Relaxed structures from a DFT study of an adlayer of Al(CH3) on Pt(111)

They can include metastable forms and reference structures, such as a clean host or a free molecule. Learned potentials proposed many of the starting structures, and made any amorphous part.

A slab (Al12C12H36Pt76), relaxed in rev-vdW-DF2 with the first 38 atoms held:
136
Lattice="12.1874 0 0 -6.0937 10.5546 0 0 0 25" pbc="T T F"
Pt 0 0 6
Pt 4.811 0.555 6
Pt 9.622 1.111 6
Pt 2.245 1.667 6
Pt 7.056 2.222 6
Pt -0.321 2.777 6
Pt 4.49 3.333 6
Pt 9.301 3.889 6
Pt 1.924 4.444 6
Pt 6.735 5 6
Pt -0.641 5.555 6
Pt 4.169 6.111 6
Pt -3.207 6.666 6
Pt 1.604 7.222 6
Pt 6.414 7.777 6
Pt -0.962 8.333 6
Pt 3.849 8.888 6
Pt -3.528 9.444 6
Pt 1.283 9.999 6
Pt 3.207 0.37 8.283
Pt 8.018 0.926 8.283
Pt 0.641 1.481 8.283
Pt 5.452 2.037 8.283
Pt 10.263 2.592 8.283
Pt 2.886 3.148 8.283
Pt 7.697 3.703 8.283
Pt 0.321 4.259 8.283
Pt 5.132 4.814 8.283
Pt -2.245 5.37 8.283
Pt 2.566 5.925 8.283
Pt 7.377 6.481 8.283
Pt 0 7.036 8.283
Pt 4.811 7.592 8.283
Pt -2.566 8.147 8.283
Pt 2.245 8.703 8.283
Pt -5.132 9.258 8.283
Pt -0.321 9.814 8.283
Pt 4.49 10.369 8.283
Pt 1.356 2.989 10.549
Pt -1.298 3.997 10.549
Pt 0.906 5.797 10.548
Pt 1.661 0.197 10.586
Pt 6.414 0.741 10.56
Pt 11.281 1.308 10.61
Pt 3.887 1.852 10.637
Pt 8.646 2.369 10.639
Pt 6.049 3.543 10.561
Pt 3.491 4.67 10.607
Pt 8.323 5.125 10.585
Pt 5.746 6.3 10.556
Pt -1.618 6.794 10.609
Pt 3.174 7.45 10.587
Pt -4.156 7.928 10.557
Pt 0.622 8.552 10.638
Pt 5.478 9.095 10.557
Pt -1.926 9.568 10.563
Pt 2.939 10.21 10.563
Pt 6.417 7.77 12.843
Pt 5.047 0.001 12.943
Pt 6.465 2.291 12.945
Pt 0.181 2.674 12.94
Pt 1.757 4.915 12.93
Pt -0.976 5.162 12.942
Pt 1.643 10.468 12.936
Pt 6.518 5.043 12.971
Pt 4.133 6.293 12.964
Pt -3.355 6.529 12.967
Pt 4.013 9.046 12.975
Pt -3.456 9.216 12.974
Pt -5.904 10.487 12.968
Pt 10.041 1.336 13.133
Pt 2.595 1.361 13.059
Pt 4.078 3.57 13.127
Pt 8.872 3.727 13.067
Pt 1.691 7.66 13.057
Pt -0.966 7.848 13.132
Al 4.665 1.674 14.64
Al 8.106 1.774 14.639
Al 1.969 3.195 14.641
Al -1.415 3.353 14.646
Al 0.415 6.205 14.641
Al 0.387 9.3 14.637
Al 5.033 4.933 14.879
Al 8.114 5.212 14.861
Al 3.355 7.577 14.856
Al -2.621 7.983 14.884
Al 4.658 10.388 14.884
Al -4.401 10.515 14.858
C 4.585 1.417 16.596
C 7.93 1.974 16.596
C -1.301 3.164 16.607
C 2.079 3.382 16.603
C 0.201 6.199 16.603
C 0.65 9.354 16.593
C 1.264 0.032 16.783
C 5.411 4.762 16.806
C 8.39 5.544 16.786
C 3.508 7.171 16.78
C -2.662 8.398 16.811
C 4.32 10.142 16.811
H 5.2 0.569 16.909
H 3.553 1.21 16.891
H 6.888 1.874 16.913
H 10.446 2.205 16.889
H 8.275 2.97 16.887
H -0.26 3.163 16.944
H 3.13 3.478 16.883
H 1.562 4.285 16.943
H -0.322 5.298 16.938
H -0.41 7.06 16.886
H 1.339 8.558 16.887
H 1.083 10.307 16.91
H 0.541 0.836 16.967
H 6.12 3.94 16.96
H -2.738 5.766 16.969
H 3.173 6.142 16.965
H -2.303 9.424 16.961
H 3.253 9.938 16.963
H 7.808 6.416 17.11
H 4.554 7.242 17.102
H -5.294 9.645 17.103
H 8.527 1.26 17.173
H 4.902 2.292 17.174
H 1.681 2.532 17.168
H -1.839 3.932 17.175
H 5.867 5.672 17.209
H 1.135 6.28 17.17
H -3.677 8.338 17.215
H -0.269 9.195 17.168
H 4.881 9.293 17.213
H 2.13 0.201 17.431
H 10.681 0.463 17.414
H 4.518 4.558 17.407
H 8.104 4.708 17.432
H -2.037 7.728 17.411
H 2.926 7.835 17.428

A slab (Al12C12H36Pt76), relaxed in rev-vdW-DF2 with the first 38 atoms held:
136
Lattice="12.1874 0 0 -6.0937 10.5546 0 0 0 25" pbc="T T F"
Pt 0 0 6
Pt 4.811 0.555 6
Pt 9.622 1.111 6
Pt 2.245 1.667 6
Pt 7.056 2.222 6
Pt -0.321 2.777 6
Pt 4.49 3.333 6
Pt 9.301 3.889 6
Pt 1.924 4.444 6
Pt 6.735 5 6
Pt -0.641 5.555 6
Pt 4.169 6.111 6
Pt -3.207 6.666 6
Pt 1.604 7.222 6
Pt 6.414 7.777 6
Pt -0.962 8.333 6
Pt 3.849 8.888 6
Pt -3.528 9.444 6
Pt 1.283 9.999 6
Pt 3.207 0.37 8.283
Pt 8.018 0.926 8.283
Pt 0.641 1.481 8.283
Pt 5.452 2.037 8.283
Pt 10.263 2.592 8.283
Pt 2.886 3.148 8.283
Pt 7.697 3.703 8.283
Pt 0.321 4.259 8.283
Pt 5.132 4.814 8.283
Pt -2.245 5.37 8.283
Pt 2.566 5.925 8.283
Pt 7.377 6.481 8.283
Pt 0 7.036 8.283
Pt 4.811 7.592 8.283
Pt -2.566 8.147 8.283
Pt 2.245 8.703 8.283
Pt -5.132 9.258 8.283
Pt -0.321 9.814 8.283
Pt 4.49 10.369 8.283
Pt 5.42 9.075 10.441
Pt 1.599 0.234 10.498
Pt 5.762 6.235 10.519
Pt -4.115 7.959 10.457
Pt 11.188 1.352 10.569
Pt 3.862 1.848 10.627
Pt 8.641 2.409 10.628
Pt 1.265 2.987 10.638
Pt 6.113 3.491 10.617
Pt -1.261 4.091 10.642
Pt 3.511 4.584 10.634
Pt 8.35 5.175 10.571
Pt -1.543 6.846 10.603
Pt 3.178 7.33 10.55
Pt 0.664 8.503 10.62
Pt -1.871 9.658 10.561
Pt 2.848 10.184 10.559
Pt 6.416 0.749 10.679
Pt 0.96 5.707 10.685
Pt 6.474 7.843 12.64
Pt -3.628 9.483 12.739
Pt 6.019 10.468 12.739
Pt 3.935 8.746 12.752
Pt 2.084 1.618 12.944
Pt 9.347 3.988 12.938
Pt -3.201 6.823 12.859
Pt 9.636 0.944 12.958
Pt 4.589 3.378 12.972
Pt 6.872 5.099 12.998
Pt 4.323 6.082 12.974
Pt -1 8.411 12.96
Pt 1.289 9.873 13.045
Pt 4.69 0.62 13.146
Pt 1.743 7.134 13.056
Pt 7.167 2.194 13.153
Pt -0.452 2.71 13.169
Pt 1.974 4.335 13.206
Pt -0.614 5.643 13.231
Al 6.025 6.757 14.683
Al -2.361 9.433 14.737
Al 3.1 9.755 14.724
Al 0.474 1.015 14.758
Al 3.411 2.336 14.788
Al 9.272 2.436 14.778
Al 6.191 3.704 14.834
Al -2.631 5.577 14.794
Al 0.178 7.501 14.841
Al 6.399 0.586 14.877
Al 2.899 5.886 14.88
Al 0.279 4.155 14.971
C 6.254 7.423 16.512
H 7.184 8.006 16.52
C 0.297 0.605 16.672
C 9.352 2.352 16.748
C -2.822 5.767 16.746
H 5.43 8.107 16.745
C -2.763 9.328 16.658
C 3.271 9.435 16.658
C 3.289 2.307 16.758
C 6.252 3.994 16.787
C 3.169 5.866 16.837
C 0.207 7.591 16.812
H 3.257 8.354 16.841
H 6.364 10.07 16.805
C 6.343 0.541 16.853
C 0.229 4.08 16.948
H -3.718 9.826 16.86
H 7.16 4.553 17.045
H 8.444 6.309 16.986
H -2.86 8.285 16.982
H 11.542 1.016 17.054
H 3.26 1.276 17.129
H 9.373 1.311 17.091
H 2.371 2.805 17.091
H 10.257 2.841 17.125
H 5.393 4.582 17.132
H 4.096 6.381 17.116
H 4.215 9.828 17.054
H 5.437 1.036 17.223
H 4.133 2.813 17.239
H 8.488 2.839 17.214
H 3.247 4.828 17.186
H -1.981 6.34 17.156
H 0.222 6.583 17.245
H -0.671 8.108 17.213
H 1.102 8.117 17.164
H 2.453 9.88 17.235
H 0.241 10.066 17.228
H 1.11 1.005 17.289
H 7.208 1.052 17.291
H 0.213 3.044 17.308
H 6.264 3.051 17.347
H -0.668 4.577 17.337
H 9.336 4.805 17.268
H 6.308 6.669 17.305
H -1.995 9.804 17.281
H 1.099 4.571 17.399
H 2.35 6.341 17.388

A slab (Al13C13H39Pt76), relaxed in rev-vdW-DF2 with the first 38 atoms held:
141
Lattice="12.1874 0 0 -6.0937 10.5546 0 0 0 25" pbc="T T F"
Pt 0 0 6
Pt 4.811 0.555 6
Pt 9.622 1.111 6
Pt 2.245 1.667 6
Pt 7.056 2.222 6
Pt -0.321 2.777 6
Pt 4.49 3.333 6
Pt 9.301 3.889 6
Pt 1.924 4.444 6
Pt 6.735 5 6
Pt -0.641 5.555 6
Pt 4.169 6.111 6
Pt -3.207 6.666 6
Pt 1.604 7.222 6
Pt 6.414 7.777 6
Pt -0.962 8.333 6
Pt 3.849 8.888 6
Pt -3.528 9.444 6
Pt 1.283 9.999 6
Pt 3.207 0.37 8.283
Pt 8.018 0.926 8.283
Pt 0.641 1.481 8.283
Pt 5.452 2.037 8.283
Pt 10.263 2.592 8.283
Pt 2.886 3.148 8.283
Pt 7.697 3.703 8.283
Pt 0.321 4.259 8.283
Pt 5.132 4.814 8.283
Pt -2.245 5.37 8.283
Pt 2.566 5.925 8.283
Pt 7.377 6.481 8.283
Pt 0 7.036 8.283
Pt 4.811 7.592 8.283
Pt -2.566 8.147 8.283
Pt 2.245 8.703 8.283
Pt -5.132 9.258 8.283
Pt -0.321 9.814 8.283
Pt 4.49 10.369 8.283
Pt 6.097 3.514 10.446
Pt 6.36 0.678 10.517
Pt 3.509 4.706 10.518
Pt 8.417 5.16 10.518
Pt 1.581 0.219 10.612
Pt 11.21 1.257 10.613
Pt 3.799 1.858 10.556
Pt 8.681 2.352 10.554
Pt 1.27 2.997 10.608
Pt -1.27 4.069 10.62
Pt 0.945 5.766 10.643
Pt 5.805 6.334 10.557
Pt -1.569 6.848 10.639
Pt 3.204 7.415 10.622
Pt -4.133 7.953 10.604
Pt 0.629 8.484 10.642
Pt 5.496 9.076 10.611
Pt -1.929 9.615 10.614
Pt 2.869 10.149 10.607
Pt 6.864 2.164 12.714
Pt 4.552 3.521 12.706
Pt 6.877 4.849 12.712
Pt -0.449 2.725 12.904
Pt 3.958 8.795 12.9
Pt -3.493 9.559 12.886
Pt 4.572 0.774 13.037
Pt 9.221 3.559 13.033
Pt 2.175 4.78 12.965
Pt 4.495 6.201 13.047
Pt -3.023 6.278 12.962
Pt 0.877 10.032 12.961
Pt 9.368 0.853 13.082
Pt 2.161 2.016 13.073
Pt 6.774 7.667 13.078
Pt -6.083 10.545 13.1
Pt -0.436 5.427 13.196
Pt 1.616 7.444 13.202
Pt -1.153 8.216 13.194
Al 4.003 2.451 14.748
Al 0.906 3.673 14.683
Al -3.34 7.927 14.683
Al 2.463 9.485 14.685
Al 1.829 0.332 14.783
Al 10.996 1.38 14.797
Al 8.066 2.225 14.754
Al 6.237 5.856 14.757
Al 5.495 8.803 14.792
Al -2.201 4.892 14.854
Al 2.954 6.177 14.863
Al -0.725 10.009 14.855
Al 0.004 7.027 14.998
C 7.6 2.182 16.66
C 4.215 2.875 16.653
C 0.946 3.733 16.655
C 6.507 5.458 16.66
C -3.299 7.856 16.654
C 2.391 9.473 16.658
C 1.901 0.453 16.758
C 10.852 1.379 16.772
H 6.536 2.4 16.778
H 4.934 3.69 16.763
H 6.853 4.426 16.766
C -2.318 4.661 16.81
C 3.217 6.18 16.818
C 5.571 8.671 16.766
C -0.862 10.222 16.812
H 1.656 4.487 17.003
H -3.001 6.862 16.994
C 0.01 7.02 16.973
H 1.383 9.708 17.008
H 0.922 0.752 17.143
H 2.619 1.211 17.084
H 7.785 1.189 17.08
H 9.837 1.622 17.096
H 1.244 2.776 17.091
H 3.266 3.205 17.086
H -2.051 3.634 17.07
H -0.034 3.997 17.06
H 7.272 6.111 17.09
H 3.977 6.921 17.081
H 5.87 7.669 17.084
H -4.273 8.076 17.097
H 2.652 8.488 17.051
H -2.576 8.57 17.057
H 3.071 10.204 17.102
H -1.885 10.506 17.075
H 11.08 0.381 17.158
H 5.894 0.465 17.159
H 4.569 2.028 17.248
H 8.845 4.832 17.155
H 3.579 5.205 17.159
H 6.322 9.366 17.153
H -3.922 10.068 17.243
H -0.657 2.083 17.258
H 8.16 2.904 17.262
H 5.601 5.572 17.262
H 4.623 8.903 17.256
H -1.661 5.327 17.374
H 0.286 6.034 17.358
H 2.313 6.417 17.385
H -0.977 7.273 17.371
H 0.727 7.749 17.363
H -0.616 9.316 17.372

A slab (Al13C13H39Pt76), relaxed in rev-vdW-DF2 with the first 38 atoms held:
141
Lattice="12.1874 0 0 -6.0937 10.5546 0 0 0 25" pbc="T T F"
Pt 0 0 6
Pt 4.811 0.555 6
Pt 9.622 1.111 6
Pt 2.245 1.667 6
Pt 7.056 2.222 6
Pt -0.321 2.777 6
Pt 4.49 3.333 6
Pt 9.301 3.889 6
Pt 1.924 4.444 6
Pt 6.735 5 6
Pt -0.641 5.555 6
Pt 4.169 6.111 6
Pt -3.207 6.666 6
Pt 1.604 7.222 6
Pt 6.414 7.777 6
Pt -0.962 8.333 6
Pt 3.849 8.888 6
Pt -3.528 9.444 6
Pt 1.283 9.999 6
Pt 3.207 0.37 8.283
Pt 8.018 0.926 8.283
Pt 0.641 1.481 8.283
Pt 5.452 2.037 8.283
Pt 10.263 2.592 8.283
Pt 2.886 3.148 8.283
Pt 7.697 3.703 8.283
Pt 0.321 4.259 8.283
Pt 5.132 4.814 8.283
Pt -2.245 5.37 8.283
Pt 2.566 5.925 8.283
Pt 7.377 6.481 8.283
Pt 0 7.036 8.283
Pt 4.811 7.592 8.283
Pt -2.566 8.147 8.283
Pt 2.245 8.703 8.283
Pt -5.132 9.258 8.283
Pt -0.321 9.814 8.283
Pt 4.49 10.369 8.283
Pt 11.234 1.248 10.541
Pt 8.619 2.423 10.475
Pt -1.201 4.051 10.492
Pt 2.822 10.139 10.518
Pt 1.586 0.137 10.599
Pt 6.362 0.777 10.591
Pt 3.833 1.871 10.633
Pt 1.302 2.939 10.633
Pt 6.091 3.559 10.571
Pt 3.513 4.638 10.638
Pt 8.348 5.229 10.559
Pt 1.011 5.732 10.617
Pt 5.756 6.28 10.606
Pt -1.533 6.863 10.555
Pt 3.192 7.376 10.637
Pt -4.134 7.965 10.599
Pt 0.641 8.526 10.627
Pt 5.418 9.053 10.579
Pt -1.938 9.666 10.624
Pt 9.423 1.093 12.693
Pt 9.445 3.824 12.678
Pt 6.369 7.735 12.826
Pt 2.052 1.499 12.942
Pt 4.697 3.636 12.949
Pt -0.443 5.174 12.911
Pt -2.831 6.552 12.919
Pt -0.917 8.488 12.934
Pt -0.431 2.468 13.004
Pt 7.128 2.49 12.98
Pt 3.383 8.935 12.97
Pt 1.046 10.294 13.038
Pt 4.686 0.864 13.124
Pt 7.021 5.209 13.121
Pt -3.572 9.318 13.095
Pt 5.792 10.319 13.071
Pt 2.087 4.229 13.195
Pt 4.087 6.304 13.185
Pt 1.383 7.092 13.162
Al -0.952 6.744 14.645
Al 10.62 1.095 14.742
Al 3.41 2.512 14.679
Al 8.287 3.903 14.749
Al 7.922 7.337 14.664
Al 4.938 8.343 14.688
Al 1.335 0.104 14.822
Al 1.703 8.857 14.828
Al -1.848 9.71 14.826
Al 6.443 1.229 14.883
Al 0.285 3.773 14.851
Al 5.377 5.021 14.865
Al 2.463 5.873 14.978
C 10.056 0.944 16.615
C 8.873 4.074 16.611
H -2.537 4.845 16.624
C -0.89 6.603 16.615
C -4.176 7.361 16.634
H 8.981 1.135 16.676
C 3.39 2.509 16.653
C 4.845 8.247 16.656
C 1.118 0.117 16.791
C 6.623 1.58 16.823
C 0.12 3.443 16.791
C 5.646 4.938 16.82
C 1.565 8.983 16.794
C -1.782 9.759 16.807
H -0.582 5.604 16.93
H 0.374 2.399 16.997
H 7.349 2.374 17.016
H 2.394 2.761 17.027
H 9.309 3.151 16.994
C 2.444 5.801 16.953
H 8.33 6.388 17.018
H 5.086 7.238 17.003
H -0.162 7.308 17.026
H -3.436 8.096 16.958
H 3.83 8.47 16.993
H 4.136 10.479 16.969
H 0.093 0.366 17.077
H 3.656 1.527 17.051
H 4.09 3.234 17.071
H -0.911 3.601 17.122
H 6.004 3.946 17.111
H 6.412 5.66 17.116
H -1.855 6.806 17.085
H 7.066 7.615 17.115
H 0.539 9.237 17.073
H 5.667 1.905 17.244
H -1.506 8.796 17.241
H 5.521 8.944 17.159
H -4.763 9.675 17.192
H 2.217 9.771 17.183
H -2.757 10.033 17.218
H -1.066 10.5 17.171
H 1.781 0.826 17.293
H 10.567 1.624 17.303
H 8.079 4.379 17.301
H 2.713 4.799 17.3
H 1.451 6.037 17.348
H 1.822 8.053 17.305
H 6.95 0.702 17.388
H 0.769 4.071 17.408
H 4.744 5.151 17.399
H 3.158 6.51 17.383

A slab (Al13C13H39Pt76), relaxed in rev-vdW-DF2 with the first 38 atoms held:
141
Lattice="12.1874 0 0 -6.0937 10.5546 0 0 0 25" pbc="T T F"
Pt 0 0 6
Pt 4.811 0.555 6
Pt 9.622 1.111 6
Pt 2.245 1.667 6
Pt 7.056 2.222 6
Pt -0.321 2.777 6
Pt 4.49 3.333 6
Pt 9.301 3.889 6
Pt 1.924 4.444 6
Pt 6.735 5 6
Pt -0.641 5.555 6
Pt 4.169 6.111 6
Pt -3.207 6.666 6
Pt 1.604 7.222 6
Pt 6.414 7.777 6
Pt -0.962 8.333 6
Pt 3.849 8.888 6
Pt -3.528 9.444 6
Pt 1.283 9.999 6
Pt 3.207 0.37 8.283
Pt 8.018 0.926 8.283
Pt 0.641 1.481 8.283
Pt 5.452 2.037 8.283
Pt 10.263 2.592 8.283
Pt 2.886 3.148 8.283
Pt 7.697 3.703 8.283
Pt 0.321 4.259 8.283
Pt 5.132 4.814 8.283
Pt -2.245 5.37 8.283
Pt 2.566 5.925 8.283
Pt 7.377 6.481 8.283
Pt 0 7.036 8.283
Pt 4.811 7.592 8.283
Pt -2.566 8.147 8.283
Pt 2.245 8.703 8.283
Pt -5.132 9.258 8.283
Pt -0.321 9.814 8.283
Pt 4.49 10.369 8.283
Pt 6.48 0.754 10.479
Pt 0.626 8.452 10.477
Pt -1.967 9.679 10.478
Pt 1.593 0.239 10.577
Pt 3.841 1.917 10.573
Pt 8.71 2.388 10.575
Pt 6.152 3.541 10.574
Pt 3.54 4.627 10.625
Pt 8.334 5.194 10.622
Pt 0.926 5.702 10.573
Pt -1.655 6.81 10.57
Pt 3.202 7.343 10.573
Pt -4.218 8.004 10.571
Pt 5.447 9.065 10.625
Pt 2.948 10.157 10.574
Pt 11.234 1.303 10.663
Pt 1.27 2.964 10.661
Pt -1.279 4.06 10.657
Pt 5.774 6.296 10.665
Pt 4.974 0.595 12.718
Pt -1.067 8.447 12.71
Pt 1.237 9.839 12.722
Pt 7.276 1.99 12.941
Pt 4.822 3.274 12.946
Pt -3.323 6.978 12.935
Pt 1.305 7.144 12.937
Pt 3.636 8.627 12.948
Pt -3.428 9.74 12.934
Pt 0.16 0.084 12.978
Pt 9.308 3.714 12.963
Pt 1.768 4.521 12.968
Pt 6.919 5.055 13.09
Pt 4.13 5.918 13.097
Pt 6.269 7.899 13.091
Pt 9.739 0.785 13.165
Pt 2.469 1.92 13.168
Pt -0.322 2.771 13.203
Pt -0.975 5.621 13.162
Al 3.336 3.925 14.711
Al 9.046 5.372 14.707
Al -0.373 7.474 14.749
Al 4.939 9.589 14.714
Al 7.838 0.374 14.756
Al 3.778 0.477 14.753
Al 6.485 3.299 14.779
Al 2.829 7.176 14.781
Al -4.179 8.407 14.771
Al 0.872 1.389 14.907
Al 10.062 2.44 14.9
Al 0.285 4.505 14.899
Al 5.776 6.292 14.877
C -0.693 7.864 16.647
C 4.272 0.564 16.652
C 6.647 3.091 16.733
C 3.401 3.872 16.683
C -3.123 5.458 16.679
C 2.562 7.148 16.734
C -4.07 8.659 16.723
H -1.052 8.892 16.747
C 4.861 9.568 16.686
C 1.564 10.468 16.657
H 5.341 0.362 16.754
H 0.853 9.644 16.76
C 1.032 1.385 16.881
C 9.982 2.312 16.875
C 0.215 4.65 16.873
C 5.777 6.298 16.854
H 4.087 1.573 17.032
H 7.672 2.812 16.991
H 4.401 3.609 17.036
H 1.807 6.402 16.995
H -3.395 6.456 17.03
H -1.474 7.202 17.033
H 4.134 8.836 17.044
H -4.34 9.687 16.978
H 2.527 10.126 17.047
H 5.99 2.296 17.096
H 2.71 3.12 17.073
H 8.366 4.749 17.13
H 3.136 4.833 17.13
H -2.125 5.236 17.066
H 2.201 8.117 17.091
H -3.051 8.489 17.082
H 5.826 9.321 17.135
H 4.555 10.545 17.068
H 2.052 1.143 17.194
H 9.264 1.55 17.192
H -0.084 5.654 17.185
H 6.765 6.047 17.249
H 5.502 7.283 17.242
H 7.315 0.736 17.293
H 10.958 2.013 17.268
H 0.805 2.38 17.275
H -0.531 3.957 17.272
H 6.405 4.005 17.281
H 5.063 5.571 17.251
H 3.473 6.903 17.286
H 0.185 7.749 17.288
H 7.45 7.994 17.278
H -2.361 10.417 17.297
H 0.36 0.676 17.37
H 9.704 3.25 17.361
H 1.167 4.423 17.359

A slab (Al13C13H39Pt76), relaxed in rev-vdW-DF2 with the first 38 atoms held:
141
Lattice="12.1874 0 0 -6.0937 10.5546 0 0 0 25" pbc="T T F"
Pt 0 0 6
Pt 4.811 0.555 6
Pt 9.622 1.111 6
Pt 2.245 1.667 6
Pt 7.056 2.222 6
Pt -0.321 2.777 6
Pt 4.49 3.333 6
Pt 9.301 3.889 6
Pt 1.924 4.444 6
Pt 6.735 5 6
Pt -0.641 5.555 6
Pt 4.169 6.111 6
Pt -3.207 6.666 6
Pt 1.604 7.222 6
Pt 6.414 7.777 6
Pt -0.962 8.333 6
Pt 3.849 8.888 6
Pt -3.528 9.444 6
Pt 1.283 9.999 6
Pt 3.207 0.37 8.283
Pt 8.018 0.926 8.283
Pt 0.641 1.481 8.283
Pt 5.452 2.037 8.283
Pt 10.263 2.592 8.283
Pt 2.886 3.148 8.283
Pt 7.697 3.703 8.283
Pt 0.321 4.259 8.283
Pt 5.132 4.814 8.283
Pt -2.245 5.37 8.283
Pt 2.566 5.925 8.283
Pt 7.377 6.481 8.283
Pt 0 7.036 8.283
Pt 4.811 7.592 8.283
Pt -2.566 8.147 8.283
Pt 2.245 8.703 8.283
Pt -5.132 9.258 8.283
Pt -0.321 9.814 8.283
Pt 4.49 10.369 8.283
Pt 1.556 0.237 10.547
Pt 6.46 0.688 10.543
Pt 3.838 1.911 10.503
Pt 5.834 6.318 10.538
Pt 5.391 9.134 10.546
Pt -1.942 9.586 10.487
Pt 11.186 1.344 10.625
Pt 8.641 2.333 10.554
Pt 1.325 3.014 10.561
Pt 6.135 3.515 10.592
Pt -1.28 4.097 10.584
Pt 3.569 4.675 10.612
Pt 8.373 5.167 10.628
Pt -1.619 6.831 10.592
Pt 3.203 7.381 10.609
Pt -4.206 7.956 10.598
Pt 0.968 5.738 10.69
Pt 0.65 8.461 10.691
Pt 2.867 10.108 10.651
Pt 4.768 0.568 12.632
Pt -3.596 9.559 12.799
Pt 0.015 3.213 12.91
Pt 9.548 3.215 12.924
Pt 4.673 5.968 12.928
Pt 6.178 8.213 12.93
Pt -1.21 8.35 12.94
Pt 0.044 0.359 12.99
Pt 2.355 1.749 12.97
Pt 7.101 1.967 13.014
Pt 4.643 3.225 12.983
Pt 7.055 4.669 13.012
Pt 9.587 0.504 13.141
Pt 2.313 4.583 13.137
Pt -1.332 5.57 13.123
Pt -3.678 6.899 13.189
Pt 3.351 8.318 13.208
Pt 1.045 9.829 13.221
Pt 1.043 6.923 13.318
Al 11.032 1.96 14.597
Al 8.956 4.766 14.634
Al 0.386 4.925 14.737
Al 6.476 6.524 14.657
Al 4.887 9.483 14.668
Al -1.005 10.083 14.714
Al 1.704 0.111 14.768
Al 3.174 6.259 14.755
Al 3.016 3.022 14.892
Al 6.141 3.329 14.862
Al -2.005 7.274 14.926
Al 8.103 0.96 14.961
Al 1.588 8.453 15.124
C -0.76 1.996 16.531
C 4.974 0.182 16.559
H 4.272 1.02 16.598
C 9.097 4.467 16.579
C 6.725 6.765 16.605
C 4.61 9.341 16.621
H 0.299 2.241 16.66
C 0.296 5.115 16.704
C 3.483 6.077 16.703
H -4.699 9.145 16.749
C -4.391 10.194 16.677
C 2.724 2.804 16.839
H 8.847 3.426 16.8
C 5.926 3.507 16.815
H 7.773 7.05 16.751
H 4.253 8.332 16.845
H 5.955 0.562 16.856
C 8.218 1.124 16.934
H -2.057 4.627 16.898
H -0.414 5.912 16.945
H 4.534 6.284 16.92
C -2.047 7.569 16.879
H 3.816 10.033 16.917
H 11.254 1.027 17.005
H 5.193 4.293 17.022
H 3.284 5.047 17.014
H 6.113 7.582 16.995
H 2.406 1.788 17.086
H -1.343 2.744 17.076
H 1.263 5.421 17.112
H -2.784 8.346 17.108
C 1.309 8.468 17.087
H -3.41 10.292 17.146
H 9.224 1.439 17.228
H 1.922 3.475 17.161
H -0.023 4.22 17.245
H 8.452 5.108 17.186
H 6.536 5.884 17.226
H 0.993 0.242 17.253
H 7.514 1.855 17.339
H 5.572 2.583 17.282
H 6.866 3.796 17.293
H 2.885 6.725 17.347
H -1.082 7.898 17.274
H 5.474 9.539 17.262
H -1.428 9.993 17.301
H 8.018 0.173 17.436
H -2.341 6.665 17.423
H 0.963 7.479 17.405
H 0.564 9.203 17.406
H 3.603 3.027 17.451
H 2.243 8.683 17.619
